Relaxed crystal structures

LiYO2 (I41/amd), relaxed in HSE06:
{"group": "I4_1/amd", "origin": 1, "cell": {"a": 4.402, "c": 10.514}, "sites": [["Y", "4a", 0, 0, 0], ["Li", "4b", 0, 0, 0.5], ["O", "8e", 0, 0, 0.2197]]}

LiYO2 (P21/c), relaxed in PBEsol:
{"group": "P2_1/c", "cell": {"a": 5.55, "b": 5.825, "c": 5.494, "beta": 103.5}, "sites": [["Li", "4e", 0.1595, 0.6359, 0.1587], ["Y", "4e", 0.298, 0.07, 0.1916], ["O", "4e", 0.0686, 0.3648, 0.2928], ["O", "4e", 0.4219, 0.7608, 0.4829]]}

Li2LuYO4 (P21), relaxed in HSE06:
{"group": "P2_1", "cell": {"a": 5.517, "b": 5.79, "c": 5.498, "beta": 103.02}, "sites": [["Li", "2a", 0.1592, 0.636, 0.9089], ["Li", "2a", 0.8312, 0.3644, 0.5758], ["Y", "2a", 0.2973, 0.0715, 0.9423], ["Lu", "2a", 0.7039, 0.9298, 0.559], ["O", "2a", 0.072, 0.3668, 0.0514], ["O", "2a", 0.932, 0.6388, 0.4568], ["O", "2a", 0.423, 0.7623, 0.2372], ["O", "2a", 0.5782, 0.2405, 0.2687]]}

Li2LuYO4 (P-1), relaxed in HSE06:
{"group": "P-1", "cell": {"a": 5.515, "b": 5.79, "c": 5.5, "alpha": 90.35, "beta": 102.97, "gamma": 89.88}, "sites": [["Li", "2i", 0.1676, 0.6346, 0.1756], ["Li", "2i", 0.8374, 0.1368, 0.3387], ["Y", "2i", 0.2965, 0.0722, 0.1915], ["Lu", "2i", 0.7038, 0.5698, 0.3072], ["O", "2i", 0.0682, 0.3647, 0.3018], ["O", "2i", 0.9282, 0.8627, 0.2052], ["O", "2i", 0.4225, 0.7572, 0.4833], ["O", "2i", 0.5779, 0.2647, 0.016]]}

LiYO2 (Pnma), relaxed in PBEsol:
{"group": "Pnma", "cell": {"a": 11.08, "b": 3.352, "c": 5.253}, "sites": [["Li", "4c", 0.0682, 0.75, 0.596], ["Y", "4c", 0.1399, 0.25, 0.0468], ["O", "4c", 0.2063, 0.75, 0.81], ["O", "4c", 0.0259, 0.75, 0.2414]]}

LiYO2 (R-3m), relaxed in HSE06:
{"group": "R-3m", "cell": {"a": 3.346, "c": 15.04}, "sites": [["Li", "3a", 0, 0, 0], ["Y", "3b", 0, 0, 0.5], ["O", "6c", 0, 0, 0.245]]}

Na2LuYO4 (C2/c), relaxed in HSE06:
{"group": "C2/c", "cell": {"a": 6.578, "b": 13.059, "c": 5.892, "beta": 123.12}, "sites": [["Na", "4e", 0, 0.0566, 0.25], ["Na", "4e", 0, 0.8194, 0.25], ["Lu", "4e", 0, 0.3065, 0.25], ["Y", "4e", 0, 0.5678, 0.25], ["O", "8f", 0.2056, 0.4354, 0.2094], ["O", "8f", 0.2292, 0.3107, 0.7057]]}

Li2LuYO4 (Pc), relaxed in HSE06:
{"group": "Pc", "cell": {"a": 5.516, "b": 5.79, "c": 5.502, "beta": 102.92}, "sites": [["Li", "2a", 0.164, 0.3852, 0.166], ["Li", "2a", 0.8323, 0.1139, 0.826], ["Y", "2a", 0.2969, 0.8201, 0.1898], ["Lu", "2a", 0.7044, 0.678, 0.8055], ["O", "2a", 0.0667, 0.1155, 0.2952], ["O", "2a", 0.9264, 0.3886, 0.6973], ["O", "2a", 0.4241, 0.5117, 0.4817], ["O", "2a", 0.5798, 0.99, 0.5135]]}

Rb2LuYO4 (Pnnm), relaxed in HSE06:
{"group": "Pnnm", "cell": {"a": 5.967, "b": 12.986, "c": 3.446}, "sites": [["Rb", "4g", 0.6665, 0.2492, 0], ["Y", "2a", 0, 0, 0], ["Lu", "2c", 0, 0.5, 0], ["O", "4g", 0.3368, 0.0871, 0], ["O", "4g", 0.3297, 0.4127, 0]]}

Rb2LuYO4 (P-3m1), relaxed in r2SCAN:
{"group": "P-3m1", "cell": {"a": 3.439, "c": 12.985}, "sites": [["Rb", "2d", "1/3", "2/3", 0.7483], ["Y", "1a", 0, 0, 0], ["Lu", "1b", 0, 0, 0.5], ["O", "2d", "1/3", "2/3", 0.0892], ["O", "2d", "1/3", "2/3", 0.4141]]}

Li2LuYO4 (P21/m), relaxed in HSE06:
{"group": "P2_1/m", "cell": {"a": 11.023, "b": 3.332, "c": 5.238, "beta": 89.71}, "sites": [["Li", "2e", 0.0686, 0.75, 0.5954], ["Li", "2e", 0.5667, 0.75, 0.9029], ["Y", "2e", 0.1417, 0.25, 0.0456], ["Lu", "2e", 0.6387, 0.25, 0.4557], ["O", "2e", 0.2088, 0.75, 0.805], ["O", "2e", 0.7047, 0.75, 0.6878], ["O", "2e", 0.0264, 0.75, 0.2415], ["O", "2e", 0.5272, 0.75, 0.2601]]}

Li2LuYO4 (Pmc21), relaxed in HSE06:
{"group": "Pmc2_1", "cell": {"a": 3.332, "b": 5.235, "c": 11.023}, "sites": [["Li", "2b", 0.5, 0.3443, 0.068], ["Li", "2a", 0, 0.1524, 0.9331], ["Y", "2a", 0, 0.794, 0.1419], ["Lu", "2b", 0.5, 0.705, 0.8615], ["O", "2b", 0.5, 0.5538, 0.2086], ["O", "2a", 0, 0.9375, 0.7954], ["O", "2b", 0.5, 0.9895, 0.0266], ["O", "2a", 0, 0.5081, 0.9731]]}

Li2LuYO4 (P21), relaxed in HSE06:
{"group": "P2_1", "cell": {"a": 6.128, "b": 6.063, "c": 6.225, "beta": 119.59}, "sites": [["Li", "2a", 0.2917, 0.645, 0.8224], ["Li", "2a", 0.7057, 0.3286, 0.6826], ["Y", "2a", 0.2318, 0.1179, 0.727], ["Lu", "2a", 0.7674, 0.8552, 0.7729], ["O", "2a", 0.4538, 0.0937, 0.511], ["O", "2a", 0.5504, 0.8794, 0.9838], ["O", "2a", -0.0139, 0.1587, 0.9057], ["O", "2a", 1.0109, 0.812, 0.6021]]}
